Relaxed structures from a DFT study of Sc(Me-amd) adsorbed on Sc/Si-terminated ScSi(010) (axes c < a < b)

They can include metastable forms and reference structures, such as a clean host or a free molecule. Learned potentials proposed many of the starting structures, and made any amorphous part.

A slab (C4H9N2Sc33Si32, net moment 0.9 μB), relaxed in rev-vdW-DF2 with the first 32 atoms held:
80
Lattice="10.8048 0 0 -0.896 10.7675 0 0 0 25" pbc="T T F"
Sc 0.619 0.673 6
Sc 6.022 0.673 6
Sc 3.096 3.365 6
Sc 8.499 3.365 6
Sc 0.171 6.057 6
Sc 5.574 6.057 6
Sc 2.648 8.749 6
Sc 8.051 8.749 6
Si 3.321 0.673 6.562
Si 8.723 0.673 6.562
Si 0.395 3.365 6.562
Si 5.798 3.365 6.562
Si 2.873 6.057 6.562
Si 8.275 6.057 6.562
Si -0.053 8.749 6.562
Si 5.35 8.749 6.562
Si 4.559 2.019 8.182
Si 9.961 2.019 8.182
Si 1.634 4.711 8.182
Si 7.036 4.711 8.182
Si 4.111 7.403 8.182
Si 9.514 7.403 8.182
Si 1.186 10.095 8.182
Si 6.588 10.095 8.182
Sc 1.858 2.019 8.744
Sc 7.26 2.019 8.744
Sc 4.335 4.711 8.744
Sc 9.738 4.711 8.744
Sc 1.41 7.403 8.744
Sc 6.812 7.403 8.744
Sc 3.887 10.095 8.744
Sc 9.289 10.095 8.744
Sc 4.561 2.016 10.943
Sc 9.963 2.023 10.945
Sc 1.628 4.716 10.926
Sc 7.035 4.705 10.938
Sc 4.106 7.4 10.944
Sc 9.515 7.4 10.925
Sc 1.19 10.096 10.938
Sc 6.59 10.093 10.939
Si 1.854 2.019 11.497
Si 7.271 2.022 11.492
Si 4.334 4.714 11.497
Si 9.73 4.706 11.495
Si 1.413 7.41 11.494
Si 6.811 7.4 11.505
Si 3.883 10.083 11.492
Si 9.291 10.095 11.505
Si 6.007 0.685 13.071
Si 3.083 3.377 13.142
Si 8.076 8.724 13.102
Si 0.619 0.673 13.153
Si 8.493 3.365 13.162
Si 0.17 6.057 13.151
Si 5.573 6.056 13.153
Si 2.646 8.754 13.16
Sc 3.326 0.698 13.619
Sc 0.393 3.372 13.571
Sc 5.773 3.356 13.62
Sc 8.28 6.047 13.581
Sc 2.864 6.057 13.571
Sc -0.044 8.743 13.581
Sc 8.693 0.627 13.753
Sc 5.39 8.781 13.752
Sc 6.052 0.644 15.719
N 8.245 0.206 15.789
N 5.758 9.259 15.791
H 9.335 2.011 15.881
H 4.033 8.045 15.884
C 8.973 1.215 16.561
C 4.8 8.464 16.564
C 6.618 10.056 16.596
H 9.849 0.794 17.084
H 5.28 7.622 17.091
H 8.329 1.717 17.321
H 4.253 9.074 17.32
H 8.045 8.734 17.529
C 7.257 9.463 17.82
H 6.528 8.934 18.446
H 7.728 10.23 18.449

A slab (C4H9N2Sc33Si32, net moment 0.5 μB), relaxed in rev-vdW-DF2 with the first 32 atoms held:
80
Lattice="10.8048 0 0 -0.896 10.7675 0 0 0 25" pbc="T T F"
Sc 0.619 0.673 6
Sc 6.022 0.673 6
Sc 3.096 3.365 6
Sc 8.499 3.365 6
Sc 0.171 6.057 6
Sc 5.574 6.057 6
Sc 2.648 8.749 6
Sc 8.051 8.749 6
Si 3.321 0.673 6.562
Si 8.723 0.673 6.562
Si 0.395 3.365 6.562
Si 5.798 3.365 6.562
Si 2.873 6.057 6.562
Si 8.275 6.057 6.562
Si -0.053 8.749 6.562
Si 5.35 8.749 6.562
Si 4.559 2.019 8.182
Si 9.961 2.019 8.182
Si 1.634 4.711 8.182
Si 7.036 4.711 8.182
Si 4.111 7.403 8.182
Si 9.514 7.403 8.182
Si 1.186 10.095 8.182
Si 6.588 10.095 8.182
Sc 1.858 2.019 8.744
Sc 7.26 2.019 8.744
Sc 4.335 4.711 8.744
Sc 9.738 4.711 8.744
Sc 1.41 7.403 8.744
Sc 6.812 7.403 8.744
Sc 3.887 10.095 8.744
Sc 9.289 10.095 8.744
Sc 4.546 2.031 10.94
Sc 1.623 4.721 10.925
Sc 7.029 4.699 10.94
Sc 9.53 7.387 10.911
Sc 1.197 10.103 10.94
Sc 9.947 2.01 10.954
Sc 4.118 7.418 10.954
Sc 6.596 10.088 10.953
Si 1.834 2.026 11.498
Si 7.265 2.022 11.498
Si 4.326 4.734 11.498
Si 9.729 4.691 11.504
Si 1.429 7.413 11.504
Si 6.818 7.387 11.485
Si 3.885 10.089 11.498
Si 9.306 10.09 11.484
Si 8.108 8.696 13.037
Si 5.979 0.712 13.063
Si 3.064 3.395 13.134
Si 0.576 0.669 13.164
Si 8.484 3.343 13.176
Si 0.178 6.05 13.154
Si 5.574 6.1 13.165
Si 2.669 8.765 13.176
Sc 3.296 0.722 13.611
Sc 0.38 3.363 13.593
Sc 5.746 3.385 13.611
Sc 8.287 6.041 13.566
Sc 2.873 6.072 13.593
Sc -0.036 8.738 13.566
Sc 8.601 0.524 13.837
Sc 5.487 8.882 13.836
Sc 5.919 0.766 15.68
C 6.826 9.874 15.709
N 8.002 0.557 15.87
N 5.403 9.475 15.869
H 7.628 7.924 16.171
H 8.836 9.237 16.17
C 7.799 8.979 16.446
H 8.733 2.103 17.097
H 3.922 8.613 17.09
C 8.228 1.13 17.192
C 4.854 9.189 17.19
H 7.726 9.046 17.55
H 8.829 0.478 17.848
H 7.271 1.323 17.758
H 5.552 8.63 17.835
H 4.592 10.121 17.769

A slab (C4H9N2Sc33Si32), relaxed in rev-vdW-DF2 with the first 32 atoms held:
80
Lattice="10.8048 0 0 -0.896 10.7675 0 0 0 25" pbc="T T F"
Sc 0.619 0.673 6
Sc 6.022 0.673 6
Sc 3.096 3.365 6
Sc 8.499 3.365 6
Sc 0.171 6.057 6
Sc 5.574 6.057 6
Sc 2.648 8.749 6
Sc 8.051 8.749 6
Si 3.321 0.673 6.562
Si 8.723 0.673 6.562
Si 0.395 3.365 6.562
Si 5.798 3.365 6.562
Si 2.873 6.057 6.562
Si 8.275 6.057 6.562
Si -0.053 8.749 6.562
Si 5.35 8.749 6.562
Si 4.559 2.019 8.182
Si 9.961 2.019 8.182
Si 1.634 4.711 8.182
Si 7.036 4.711 8.182
Si 4.111 7.403 8.182
Si 9.514 7.403 8.182
Si 1.186 10.095 8.182
Si 6.588 10.095 8.182
Sc 1.858 2.019 8.744
Sc 7.26 2.019 8.744
Sc 4.335 4.711 8.744
Sc 9.738 4.711 8.744
Sc 1.41 7.403 8.744
Sc 6.812 7.403 8.744
Sc 3.887 10.095 8.744
Sc 9.289 10.095 8.744
Sc 4.561 2.017 10.935
Sc 9.959 2.023 10.945
Sc 1.635 4.71 10.937
Sc 7.041 4.718 10.942
Sc 4.107 7.404 10.945
Sc 9.508 7.408 10.926
Sc 1.179 10.089 10.942
Sc 6.585 10.098 10.933
Si 1.849 2.006 11.481
Si 7.257 2.025 11.512
Si 4.347 4.721 11.481
Si 9.737 4.71 11.504
Si 1.41 7.403 11.504
Si 6.804 7.401 11.492
Si 3.881 10.097 11.512
Si 9.291 10.103 11.492
Si 3.089 3.372 13.043
Si 6.034 0.661 13.133
Si 0.163 6.065 13.144
Si 8.047 8.752 13.149
Si 0.61 0.673 13.163
Si 8.495 3.367 13.164
Si 5.572 6.066 13.163
Si 2.646 8.752 13.164
Sc 8.73 0.667 13.581
Sc 0.424 3.382 13.644
Sc 2.857 6.026 13.644
Sc 8.275 6.072 13.566
Sc -0.067 8.747 13.566
Sc 5.356 8.742 13.581
Sc 3.323 0.717 13.698
Sc 5.754 3.359 13.699
Sc 3.064 3.394 15.607
N 3.721 1.228 15.87
N 5.276 2.913 15.87
H 6.521 4.598 15.938
H 1.242 10.624 15.943
C 4.747 1.841 16.524
C 2.989 0.168 16.575
C 6.276 3.727 16.572
H 7.21 3.166 16.75
H 2.726 10.049 16.752
H 2.559 0.504 17.535
H 5.908 4.133 17.531
C 5.103 1.511 17.945
H 4.962 0.444 18.15
H 6.147 1.768 18.162
H 4.471 2.07 18.666

A slab (C4H9N2Sc33Si32, net moment 0.5 μB), relaxed in rev-vdW-DF2 with the first 32 atoms held:
80
Lattice="10.8048 0 0 -0.896 10.7675 0 0 0 25" pbc="T T F"
Sc 0.619 0.673 6
Sc 6.022 0.673 6
Sc 3.096 3.365 6
Sc 8.499 3.365 6
Sc 0.171 6.057 6
Sc 5.574 6.057 6
Sc 2.648 8.749 6
Sc 8.051 8.749 6
Si 3.321 0.673 6.562
Si 8.723 0.673 6.562
Si 0.395 3.365 6.562
Si 5.798 3.365 6.562
Si 2.873 6.057 6.562
Si 8.275 6.057 6.562
Si -0.053 8.749 6.562
Si 5.35 8.749 6.562
Si 4.559 2.019 8.182
Si 9.961 2.019 8.182
Si 1.634 4.711 8.182
Si 7.036 4.711 8.182
Si 4.111 7.403 8.182
Si 9.514 7.403 8.182
Si 1.186 10.095 8.182
Si 6.588 10.095 8.182
Sc 1.858 2.019 8.744
Sc 7.26 2.019 8.744
Sc 4.335 4.711 8.744
Sc 9.738 4.711 8.744
Sc 1.41 7.403 8.744
Sc 6.812 7.403 8.744
Sc 3.887 10.095 8.744
Sc 9.289 10.095 8.744
Sc 4.571 2.027 10.94
Sc 7.024 4.722 10.94
Sc 4.101 7.412 10.925
Sc 9.506 7.39 10.94
Sc 1.203 10.079 10.911
Sc 9.969 2.012 10.952
Sc 1.619 4.702 10.954
Sc 6.596 10.11 10.954
Si 1.875 2.014 11.485
Si 7.258 2.013 11.498
Si 4.311 4.718 11.498
Si 9.743 4.713 11.498
Si 1.401 7.383 11.504
Si 6.803 7.425 11.498
Si 3.906 10.105 11.504
Si 9.295 10.078 11.484
Si 0.677 0.62 13.037
Si 8.456 3.404 13.063
Si 5.541 6.087 13.135
Si 6.042 0.69 13.176
Si 3.053 3.36 13.164
Si 0.156 6.034 13.176
Si 2.656 8.742 13.154
Si 8.052 8.792 13.164
Sc 3.337 0.662 13.566
Sc 5.774 3.414 13.611
Sc 2.857 6.055 13.593
Sc 8.224 6.076 13.611
Sc -0.041 8.732 13.566
Sc 5.35 8.764 13.592
Sc 8.861 0.806 13.836
Sc 0.274 3.216 13.837
C 10.2 1.797 15.709
Sc 8.398 3.457 15.68
N 8.777 1.398 15.869
N 10.481 3.248 15.87
H 1.405 1.159 16.17
H -0.701 10.614 16.172
C 0.367 0.902 16.446
H 7.299 0.535 17.093
H 0.409 4.792 17.098
C 8.226 1.119 17.191
C -0.1 3.821 17.192
H 0.296 0.97 17.55
H 8.927 0.571 17.843
H 7.954 2.054 17.761
H 9.746 4.018 17.755
H 0.496 3.166 17.85

A slab (C4H9N2Sc33Si32, net moment 1.7 μB), relaxed in rev-vdW-DF2 with the first 32 atoms held:
80
Lattice="10.8048 0 0 -0.896 10.7675 0 0 0 25" pbc="T T F"
Sc 0.619 0.673 6
Sc 6.022 0.673 6
Sc 3.096 3.365 6
Sc 8.499 3.365 6
Sc 0.171 6.057 6
Sc 5.574 6.057 6
Sc 2.648 8.749 6
Sc 8.051 8.749 6
Si 3.321 0.673 6.562
Si 8.723 0.673 6.562
Si 0.395 3.365 6.562
Si 5.798 3.365 6.562
Si 2.873 6.057 6.562
Si 8.275 6.057 6.562
Si -0.053 8.749 6.562
Si 5.35 8.749 6.562
Si 4.559 2.019 8.182
Si 9.961 2.019 8.182
Si 1.634 4.711 8.182
Si 7.036 4.711 8.182
Si 4.111 7.403 8.182
Si 9.514 7.403 8.182
Si 1.186 10.095 8.182
Si 6.588 10.095 8.182
Sc 1.858 2.019 8.744
Sc 7.26 2.019 8.744
Sc 4.335 4.711 8.744
Sc 9.738 4.711 8.744
Sc 1.41 7.403 8.744
Sc 6.812 7.403 8.744
Sc 3.887 10.095 8.744
Sc 9.289 10.095 8.744
Sc 4.565 2.019 10.94
Sc 9.959 2.018 10.936
Sc 1.634 4.715 10.94
Sc 7.057 4.713 10.94
Sc 4.113 7.422 10.939
Sc 9.518 7.394 10.934
Sc 1.186 10.09 10.935
Sc 6.581 10.098 10.934
Si 1.855 2.014 11.496
Si 7.265 2.023 11.51
Si 4.353 4.729 11.481
Si 9.75 4.705 11.521
Si 1.414 7.406 11.511
Si 6.815 7.405 11.486
Si 3.882 10.105 11.52
Si 9.289 10.093 11.467
Si 0.595 0.643 13.087
Si 3.115 3.384 13.053
Si 8.058 8.754 13.145
Si 6.02 0.681 13.158
Si 8.521 3.364 13.165
Si 0.181 6.053 13.16
Si 5.587 6.069 13.153
Si 2.648 8.769 13.164
Sc 8.732 0.67 13.584
Sc 5.796 3.377 13.625
Sc 2.886 6.054 13.625
Sc 8.272 6.072 13.576
Sc 5.366 8.746 13.576
Sc -0.055 8.755 13.584
Sc 3.27 0.747 13.763
Sc 0.476 3.316 13.767
Sc 3.137 3.405 15.704
N 2.682 1.17 15.78
N 0.95 2.754 15.782
H 4.464 0.04 15.901
H -0.342 4.422 15.907
C 3.666 0.417 16.57
C 1.751 1.89 16.554
C 0.108 3.66 16.573
H 10.084 3.131 17.074
H 2.322 10.312 17.074
H 4.169 1.043 17.34
H 0.682 4.217 17.347
H 0.491 0.504 17.616
C 1.226 1.311 17.838
H 2.021 0.873 18.452
H 0.715 2.061 18.453
